Relaxed structures: I4/mcm CuAl2(211) on Fm-3m LaP(100)

2 cells of CuAl2(211) on 4 of LaP(100), with [11-3] along [011]; the film is strained by +2.6% and −2.9% in the plane and +0.2% along its normal. The learned potential PET-MAD placed the film on the substrate, for up to three pairs of terminations. DFT then relaxed up to 6 Å on each side of the interface, with the rest of the substrate held and the rest of the film rigid, and the same atoms of each slab alone.

The interface (40 Al, 20 Cu, 32 La and 32 P atoms), relaxed in r2SCAN+rVV10:
124
Lattice="-8.5556 0 0 -4.2778 -8.5556 0 0 0 48" pbc="T T F"
P -8.557 -8.546 7.207
P -4.279 -8.546 7.207
P -8.557 -4.269 7.207
P -4.279 -4.269 7.207
La -10.692 -6.405 7.258
La -6.415 -6.405 7.258
La -6.415 -2.127 7.258
La -2.137 -2.127 7.258
La -8.553 -8.547 10.202
La -4.275 -8.547 10.202
P -10.701 -6.412 10.169
P -6.423 -6.412 10.169
La -8.553 -4.27 10.202
La -4.275 -4.27 10.202
P -6.423 -2.134 10.169
P -2.145 -2.134 10.169
La -10.694 -6.417 13.182
La -6.417 -6.417 13.182
P -8.556 -4.278 13.182
P -4.278 -4.278 13.182
La -6.417 -2.139 13.182
La -2.139 -2.139 13.182
P -4.278 0 13.182
P 0 0 13.182
P -10.694 -6.417 16.207
P -6.417 -6.417 16.207
La -8.556 -4.278 16.207
La -4.278 -4.278 16.207
P -6.417 -2.139 16.207
P -2.139 -2.139 16.207
La -4.278 0 16.207
La 0 0 16.207
La -10.694 -6.417 19.232
La -6.417 -6.417 19.232
P -8.556 -4.278 19.232
P -4.278 -4.278 19.232
La -6.417 -2.139 19.232
La -2.139 -2.139 19.232
P -4.278 0 19.232
P 0 0 19.232
P -10.694 -6.417 22.256
P -6.417 -6.417 22.256
La -8.556 -4.278 22.256
La -4.278 -4.278 22.256
P -6.417 -2.139 22.256
P -2.139 -2.139 22.256
La -4.278 0 22.256
La 0 0 22.256
La -6.425 -2.153 25.221
La -10.694 -6.428 25.255
La -6.429 -6.431 25.259
P -8.573 -4.293 25.258
P -4.282 -4.3 25.276
La -2.164 -2.152 25.258
P -4.282 -0.017 25.305
P -0.015 -0.01 25.255
P -6.507 -2.186 28.13
La -8.655 -4.274 28.197
La -4.418 -4.341 28.23
La -8.505 -0.045 28.176
P -10.618 -6.476 28.291
P -6.386 -6.467 28.262
P -2.237 -2.2 28.309
La -4.22 -0.03 28.283
Cu -5.521 -7.008 30.373
Cu -3.008 -2.804 30.432
Al -7.083 -2.133 30.464
Al -9.964 -6.239 30.638
Al -6.879 -5.037 30.977
Al -1.786 -0.772 31.086
Al -3.985 -5.277 31.327
Al -11.971 -8.183 31.404
Al -9.439 -3.624 31.411
Al -4.519 -0.966 31.367
Cu -7.683 -7.339 31.521
Cu -5.213 -3.224 31.62
Cu -9.728 -7.713 32.716
Cu -7.383 -3.422 32.802
Al -5.486 -7.055 32.945
Al -3.094 -2.769 32.968
Al -8.931 -1.446 33.338
Al -8.179 -5.783 33.44
Al -10.999 -5.741 33.437
Al -6.042 -1.512 33.53
Al -5.275 -4.485 33.778
Al -3.235 -0.158 33.753
Cu -11.787 -8.054 33.924
Cu -9.546 -3.764 33.931
Cu -5.301 -8.367 35.123
Cu -3.131 -4.078 35.132
Al -9.598 -7.704 35.294
Al -7.411 -3.415 35.326
Al -6.72 -6.371 35.634
Al -4.581 -2.093 35.634
Al -3.836 -6.43 35.761
Al -1.697 -2.152 35.761
Al -9.54 -5.112 36.063
Al -7.401 -0.834 36.063
Cu -5.261 -4.428 36.262
Cu -3.123 -0.15 36.262
Cu -7.379 -4.777 37.446
Cu -5.24 -0.499 37.446
Al -5.243 -8.347 37.655
Al -3.104 -4.069 37.655
Al -10.942 -7.034 37.925
Al -8.803 -2.756 37.925
Al -8.062 -7.098 38.053
Al -5.923 -2.82 38.053
Al -5.214 -5.753 38.383
Al -3.075 -1.476 38.383
Cu -9.527 -5.086 38.567
Cu -7.388 -0.808 38.567
Cu -3.087 -5.421 39.852
Cu -0.949 -1.143 39.852
Al -7.407 -5.025 40.071
Al -5.268 -0.747 40.071
Al -12.301 -7.75 40.316
Al -10.162 -3.472 40.316
Al -6.783 -7.77 40.368
Al -4.644 -3.493 40.368
Al -9.568 -6.658 40.501
Al -7.429 -2.38 40.501
Cu -5.258 -5.885 40.855
Cu -3.119 -1.608 40.855

The strained slab of I4/mcm CuAl2(211) alone (40 Al and 20 Cu atoms), relaxed in r2SCAN+rVV10:
60
Lattice="-8.5556 0 0 -4.2778 -8.5556 0 0 0 24" pbc="T T F"
Cu -5.414 -6.893 6.881
Cu -3.274 -2.616 6.88
Al -9.694 -6.109 7.198
Al -7.552 -1.831 7.197
Al -6.966 -5.024 7.353
Al -3.901 -5.019 7.402
Al -4.823 -0.748 7.355
Al -1.763 -0.74 7.402
Al -11.82 -7.763 7.648
Al -9.679 -3.484 7.648
Cu -7.588 -7.359 7.823
Cu -5.448 -3.083 7.823
Cu -9.669 -7.699 9.119
Cu -7.529 -3.421 9.12
Al -5.438 -7.021 9.342
Al -3.299 -2.744 9.342
Al -11.118 -5.711 9.687
Al -8.979 -1.433 9.687
Al -8.222 -5.762 9.793
Al -6.083 -1.484 9.793
Al -5.396 -4.429 10.053
Al -3.257 -0.151 10.053
Cu -11.813 -8.026 10.228
Cu -9.674 -3.748 10.227
Cu -5.348 -8.379 11.444
Cu -3.209 -4.101 11.444
Al -9.648 -7.712 11.63
Al -7.509 -3.434 11.631
Al -6.789 -6.38 11.943
Al -4.65 -2.103 11.943
Al -3.905 -6.439 12.07
Al -1.766 -2.161 12.07
Al -9.609 -5.121 12.372
Al -7.47 -0.844 12.372
Cu -5.331 -4.437 12.571
Cu -3.192 -0.159 12.571
Cu -7.448 -4.786 13.755
Cu -5.309 -0.508 13.755
Al -5.312 -8.356 13.964
Al -3.174 -4.078 13.964
Al -11.011 -7.043 14.234
Al -8.872 -2.765 14.234
Al -8.131 -7.107 14.362
Al -5.992 -2.829 14.362
Al -5.283 -5.762 14.692
Al -3.144 -1.485 14.692
Cu -9.597 -5.095 14.877
Cu -7.458 -0.817 14.877
Cu -3.157 -5.43 16.161
Cu -1.018 -1.153 16.161
Al -7.476 -5.034 16.38
Al -5.337 -0.756 16.38
Al -12.37 -7.759 16.625
Al -10.232 -3.481 16.625
Al -6.852 -7.779 16.677
Al -4.713 -3.502 16.677
Al -9.637 -6.667 16.811
Al -7.499 -2.389 16.811
Cu -5.327 -5.894 17.164
Cu -3.188 -1.617 17.164
